Relaxed surfaces of BiSbTeSe2 (R3m)

Miller indices refer to the conventional cell with roughly a = 4.2 Å, c = 29.5 Å. A slab's termination, or an adsorbate's site, needn't be the most stable one. Unless it was free, the lattice is the bulk crystal's, which may come from another functional.

A (0001) slab (2 Bi, 2 Sb, 4 Se and 2 Te atoms), relaxed in r2SCAN+rVV10 with the first 4 atoms held:
10
Lattice="4.1658 0 0 -2.0829 3.6077 0 0 0 31.4742" pbc="T T F"
Bi 0 0 12.44
Te 2.083 1.203 14.26
Se 0 2.405 17.214
Sb 0 0 18.687
Se 0 0 7.247
Sb 2.083 1.203 8.707
Se 0 2.405 10.532
Se 2.083 1.203 20.502
Bi 0 2.405 22.418
Te 0 0 24.239

A (11-20) slab (6 Bi, 6 Sb, 12 Se and 6 Te atoms), relaxed in r2SCAN+rVV10 with the first 10 atoms held:
30
Lattice="7.2153 0 0 2.4051 9.9837 0 0 0 24.8744" pbc="T T F"
Te 4.81 1.798 11.396
Se 2.405 4.751 11.396
Sb 7.215 6.224 11.396
Se 4.81 8.024 11.396
Bi 2.405 9.961 11.396
Te 1.203 1.798 13.479
Se 6.013 4.751 13.479
Sb 3.608 6.224 13.479
Se 8.418 8.024 13.479
Bi 6.013 9.961 13.479
Te 4.697 1.481 6.885
Bi 9.511 9.839 7.105
Se 4.883 7.95 7.257
Se 2.575 4.692 7.359
Sb 7.618 6.034 7.362
Se 8.525 8.018 8.972
Te 1.095 1.651 9.085
Sb 3.896 6.305 9.068
Bi 5.95 9.914 9.077
Se 6.223 4.728 9.209
Se 2.615 4.728 15.666
Te 4.702 1.651 15.79
Sb 7.504 6.305 15.807
Bi 9.558 9.914 15.797
Se 4.917 8.018 15.903
Se 6.183 4.692 17.515
Sb 4.011 6.034 17.512
Se 8.491 7.95 17.617
Bi 5.904 9.839 17.769
Te 1.089 1.481 17.989

A (0 1 -1 11) slab (6 Bi, 6 Sb, 12 Se and 6 Te atoms), relaxed in r2SCAN+rVV10 with the first 13 atoms held:
30
Lattice="4.1658 0 0 2.0829 16.5727 0 0 0 28.0404" pbc="T T F"
Se 4.166 9.131 11.577
Sb 2.083 10.979 12.028
Te 4.166 3.513 12.117
Se 4.166 13.023 12.74
Bi 2.083 15.15 13.562
Se 2.083 6.252 13.75
Sb 4.166 8.099 14.201
Te 2.083 0.633 14.29
Se 2.083 10.143 14.913
Bi 4.166 12.27 15.735
Se 4.166 3.372 15.923
Sb 2.083 5.22 16.375
Te 2.083 14.327 16.464
Se 4.166 14.704 7.329
Sb 4.166 0.115 7.909
Se 2.083 2.028 8.42
Bi 4.166 4.586 9.332
Se 2.083 11.835 9.366
Sb 4.166 13.682 9.719
Te 2.083 6.555 9.757
Se 2.083 15.877 10.429
Bi 2.083 1.483 11.308
Se 4.166 7.287 17.213
Se 2.083 0.579 17.835
Bi 2.083 9.507 18.036
Sb 4.166 2.198 18.341
Te 4.166 11.552 18.698
Se 2.083 4.417 19.128
Bi 4.166 6.352 19.817
Te 2.083 8.445 20.779

A (01-18) slab (6 Bi, 6 Sb, 12 Se and 6 Te atoms), relaxed in r2SCAN+rVV10 with the first 10 atoms held:
30
Lattice="4.1658 0 0 0 13.8646 0 0 0 28.8637" pbc="T T F"
Se 0 12.793 12.426
Sb 2.083 0.823 12.582
Se 0 2.954 12.965
Bi 2.083 5.183 13.443
Te 0 7.328 13.84
Se 2.083 10.289 15.023
Sb 0 12.185 15.18
Se 2.083 0.45 15.563
Bi 0 2.68 16.041
Te 2.083 4.825 16.438
Se 0 3.686 7.352
Sb 2.083 5.718 7.595
Se 0 7.712 7.796
Bi 2.083 10.383 8.115
Te 0 12.396 8.224
Se 2.083 1.233 9.819
Sb 0 3.113 9.897
Se 2.083 5.378 10.207
Bi 0 7.708 10.698
Te 2.083 9.856 11.038
Se 0 7.698 17.699
Sb 2.083 9.585 17.979
Se 0 11.764 18.362
Bi 2.083 0.261 18.693
Te 0 2.369 19.079
Se 2.083 5.218 19.991
Sb 0 6.896 20.243
Se 2.083 9.251 20.693
Bi 0 11.358 21.073
Te 2.083 13.548 21.615
